Relaxed surfaces of Sb3Ge28 (R3m)

Miller indices refer to the conventional cell with roughly a = 16.1 Å, c = 9.9 Å. A slab's termination, or an adsorbate's site, needn't be the most stable one. Unless it was free, the lattice is the bulk crystal's, which may come from another functional.

A (32-51) slab (112 Ge and 12 Sb atoms), relaxed in r2SCAN+rVV10 with the first 48 atoms held:
124
Lattice="9.836 0 0 3.2377 24.4882 0 0 0 25.7905" pbc="T T F"
Ge 9.854 6.549 10.916
Ge 6.505 18.888 10.913
Ge 9.016 0.45 10.964
Ge 6.567 0.485 10.976
Ge 2.462 6.543 10.974
Ge 3.267 12.648 11.001
Ge 5.723 12.691 10.967
Ge 8.96 18.808 10.956
Ge 9.844 2.642 11.725
Ge 2.476 2.661 11.732
Ge 3.211 8.752 11.709
Ge 6.538 14.891 11.722
Ge 8.997 14.852 11.738
Ge 9.829 20.953 11.746
Ge 12.273 20.985 11.697
Sb 5.835 8.47 11.932
Sb 5.81 23.091 12.139
Ge 9.816 17.052 12.424
Ge 3.366 4.83 12.485
Ge 6.559 10.972 12.499
Ge 9.009 10.97 12.497
Ge 2.436 17.064 12.477
Ge 3.187 23.174 12.49
Ge 5.838 5.102 12.579
Ge 3.296 0.917 13.246
Ge 5.747 0.915 13.245
Sb 8.638 6.973 13.229
Ge 2.411 13.117 13.241
Ge 5.711 19.238 13.211
Ge 3.251 19.258 13.248
Ge 9.791 13.153 13.326
Ge 6.529 3.141 13.948
Ge 8.984 3.061 13.992
Ge 2.442 9.191 13.999
Ge 9.829 9.226 14.012
Ge 3.28 15.29 13.951
Ge 5.724 15.284 14.01
Ge 6.53 21.389 14.036
Ge 8.985 21.432 14.002
Ge 2.462 5.238 14.732
Ge 6.474 17.494 14.744
Ge 9.854 5.206 14.782
Ge 3.271 11.383 14.761
Ge 5.738 11.402 14.767
Ge 9.8 23.632 14.757
Ge 12.26 23.593 14.774
Sb 9.097 17.211 14.968
Sb 5.835 7.344 15.175
Ge 5.747 18.785 6.943
Ge 6.373 1.111 7.113
Ge 9.603 7.016 7.122
Sb 4.952 14.108 7.3
Ge 9.5 22.718 7.374
Ge 7.9 20.133 7.567
Ge 8.589 1.981 7.715
Ge 2.97 10.077 7.742
Ge 2.024 7.718 7.801
Ge 9.708 4.29 7.862
Ge 6.294 16.443 7.894
Ge 8.973 12.092 8.205
Ge 2.515 18.384 8.213
Ge 5.919 5.905 8.291
Ge 11.708 22.423 8.4
Ge 2.197 3.871 8.502
Ge 5.327 10.026 8.487
Ge 8.674 16.348 8.468
Ge 9.738 18.573 8.608
Ge 9.798 0.011 8.673
Ge 3.449 5.964 8.738
Ge 6.437 12.262 8.671
Ge 5.769 20.349 9.081
Sb 5.795 23.859 9.125
Sb 2.632 14.492 9.23
Ge 6.56 8.104 9.307
Ge 9.053 8.249 9.347
Ge 9.654 14.258 9.338
Ge 5.816 2.175 9.388
Ge 3.18 20.517 9.367
Ge 3.32 1.939 9.484
Sb 8.913 22.716 10.013
Ge 2.351 10.495 10.149
Ge 9.691 10.571 10.116
Ge 6.465 4.439 10.236
Ge 3.216 16.915 10.152
Ge 8.946 4.372 10.255
Ge 5.684 16.692 10.285
Ge 9.922 1.286 15.394
Ge 3.2 7.425 15.5
Ge 2.541 1.231 15.601
Ge 6.551 13.603 15.591
Ge 12.405 19.585 15.609
Ge 9.91 19.725 15.619
Ge 8.993 13.276 15.663
Ge 3.22 3.551 16.327
Ge 5.724 3.729 16.271
Ge 6.497 9.669 16.344
Ge 8.991 9.684 16.296
Ge 3.247 21.867 16.325
Ge 5.742 21.96 16.34
Sb 2.641 15.671 16.492
Ge 8.851 5.639 17.042
Ge 2.242 11.699 17.019
Ge 8.824 24.061 17.018
Sb 9.547 15.449 17.122
Ge 5.693 17.728 17.072
Ge 6.678 1.734 17.249
Ge 10.069 7.729 17.3
Ge 6.879 19.957 17.28
Ge 6.358 5.864 17.407
Ge 9.638 11.736 17.508
Ge 3.216 18.095 17.541
Ge 6.352 24.13 17.459
Ge 6.719 15.323 17.742
Ge 2.584 7.462 17.924
Ge 5.439 13.182 17.922
Ge 10.208 22.254 17.927
Sb 9.208 1.443 17.963
Ge 0.573 4.009 18.027
Ge 3.61 9.859 17.961
Ge 9.255 19.922 18.048
Ge 3.041 13.718 18.298
Ge 2.86 4.779 18.62
Ge 5.873 10.654 18.601
Ge 12.469 22.88 18.58
